Relaxed surfaces of Ca2MgPd2 (Immm)

Miller indices refer to the conventional cell with roughly a = 4.3 Å, b = 5.9 Å, c = 8.9 Å. A slab's termination, or an adsorbate's site, needn't be the most stable one. Unless it was free, the lattice is the bulk crystal's, which may come from another functional.

A (100) slab (8 Ca, 4 Mg and 8 Pd atoms), relaxed in RPBE:
20
Lattice="6.0387 0 0 0 9.0841 0 0 0 21.609" pbc="T T F"
Ca 0 2.532 7.548
Mg 3.019 4.542 7.453
Ca 0 6.552 7.548
Pd 1.603 0 7.764
Pd 4.435 0 7.764
Pd 1.383 4.542 9.529
Pd 4.655 4.542 9.529
Ca 3.019 1.791 9.726
Ca 3.019 7.294 9.726
Mg 0 0 9.875
Mg 3.019 4.542 11.734
Ca 0 2.752 11.883
Ca 0 6.333 11.883
Pd 1.636 0 12.08
Pd 4.403 0 12.08
Pd 1.416 4.542 13.845
Pd 4.623 4.542 13.845
Ca 3.019 2.01 14.061
Ca 3.019 7.074 14.061
Mg 0 0 14.156

A (100) slab with O added as an adsorbate (8 Ca, 4 Mg, 1 O and 8 Pd atoms), relaxed in RPBE with the first 10 atoms held:
21
Lattice="6.0387 0 0 0 9.0841 0 0 0 21.609" pbc="T T F"
Mg 3.019 4.542 6.203
Ca 0 2.532 6.298
Ca 0 6.552 6.298
Pd 1.603 0 6.514
Pd 4.435 0 6.514
Pd 1.383 4.542 8.279
Pd 4.655 4.542 8.279
Ca 3.019 1.791 8.476
Ca 3.019 7.294 8.476
Mg 0 0 8.625
Mg 3.008 4.542 10.533
Pd 1.724 0 10.646
Ca 6.024 2.749 10.679
Ca 6.024 6.335 10.679
Pd 4.579 0 10.886
Pd 1.426 4.542 12.618
Pd 4.607 4.542 12.622
Mg 0.218 0 12.998
Ca 3.006 1.783 13.023
Ca 3.006 7.301 13.023
O 1.994 0 13.764
